Relaxed crystal structures

Fe2CrO3F3 (P-3), relaxed in r2SCAN+U:
{"group": "P-3", "cell": {"a": 5.095, "c": 9.197}, "sites": [["Fe", "2d", "1/3", "2/3", 0.0419], ["Fe", "2c", 0, 0, 0.2308], ["Cr", "2d", "2/3", "1/3", 0.2577], ["O", "6g", 0.3582, 0.3285, 0.1246], ["F", "6g", 0.3238, 0.031, 0.3595]]}

Fe2CrO3F3 (R-3), relaxed in r2SCAN+U:
{"group": "R-3", "cell": {"a": 5.095, "c": 55.277}, "sites": [["Fe", "6c", 0, 0, 0.7568], ["Fe", "6c", 0, 0, 0.4095], ["Fe", "6c", 0, 0, 0.1217], ["Fe", "6c", 0, 0, 0.0448], ["Cr", "6c", 0, 0, 0.4594], ["Cr", "6c", 0, 0, 0.707], ["O", "18f", 0.642, 0.6715, 0.1039], ["O", "18f", 0.3582, 0.3286, 0.0625], ["F", "18f", 0.6757, 0.9673, 0.1431], ["F", "18f", 0.3238, 0.0311, 0.0234]]}

Fe2CrO3F3 (P-1), relaxed in r2SCAN+U:
{"group": "P-1", "cell": {"a": 5.091, "b": 5.093, "c": 18.284, "alpha": 84.73, "beta": 87.01, "gamma": 60.01}, "sites": [["Fe", "2i", 0.0045, 0.0425, 0.3638], ["Fe", "2i", 0.3208, 0.213, 0.8884], ["Fe", "2i", 0.326, 0.2605, 0.7321], ["Fe", "2i", 0.3421, 0.4189, 0.2268], ["Cr", "2i", 0.0114, 0.1142, 0.1339], ["Cr", "2i", 0.3374, 0.3716, 0.3777], ["O", "2i", 0.0196, 0.5496, 0.815], ["O", "2i", 0.0357, 0.7007, 0.3103], ["O", "2i", 0.313, 0.9313, 0.8151], ["O", "2i", 0.3353, 0.0889, 0.3104], ["O", "2i", 0.3525, 0.6115, 0.6897], ["O", "2i", 0.3628, 0.7763, 0.185], ["F", "2i", -0.003, 0.1629, 0.9313], ["F", "2i", 0.0335, 0.3147, 0.429], ["F", "2i", 0.2824, 0.5577, 0.932], ["F", "2i", 0.2951, 0.6985, 0.429], ["F", "2i", 0.3217, 0.1214, 0.0667], ["F", "2i", 0.3211, 0.9468, 0.571]]}

Fe2CrO3F3 (P-1), relaxed in BEEF-vdW:
{"group": "P-1", "cell": {"a": 5.146, "b": 5.142, "c": 18.694, "alpha": 84.71, "beta": 92.82, "gamma": 119.97}, "sites": [["Fe", "2i", 0.5085, 0.2427, 0.2767], ["Fe", "2i", 0.1728, 0.5933, 0.2243], ["Fe", "2i", 0.1783, 0.5426, 0.3816], ["Fe", "2i", 0.8383, 0.9561, 0.1355], ["Cr", "2i", 0.8434, 0.8807, 0.365], ["Cr", "2i", 0.5046, 0.2926, 0.1239], ["O", "2i", 0.4953, 0.5738, 0.314], ["O", "2i", 0.1656, 0.8725, 0.3139], ["O", "2i", 0.8664, 0.2448, 0.314], ["O", "2i", 0.1926, 0.2674, 0.1869], ["O", "2i", 0.511, 0.9646, 0.1871], ["O", "2i", 0.8135, 0.5847, 0.1869], ["F", "2i", 0.5339, 0.8426, 0.4295], ["F", "2i", 0.8625, 0.5659, 0.4298], ["F", "2i", 0.1395, 0.1708, 0.4288], ["F", "2i", 0.1675, 0.0122, 0.0709], ["F", "2i", 0.7993, 0.2702, 0.0702], ["F", "2i", 0.542, 0.6459, 0.0706]]}

Fe2Cr2O3F6 (R-3c), relaxed in r2SCAN+U:
{"group": "R-3c", "cell": {"a": 5.112, "c": 41.549}, "sites": [["Fe", "12c", 0, 0, 0.0607], ["Cr", "12c", 0, 0, 0.7194], ["O", "18e", 0.3064, 0, 0.25], ["F", "36f", 0.3209, 0.0334, 0.0311]]}
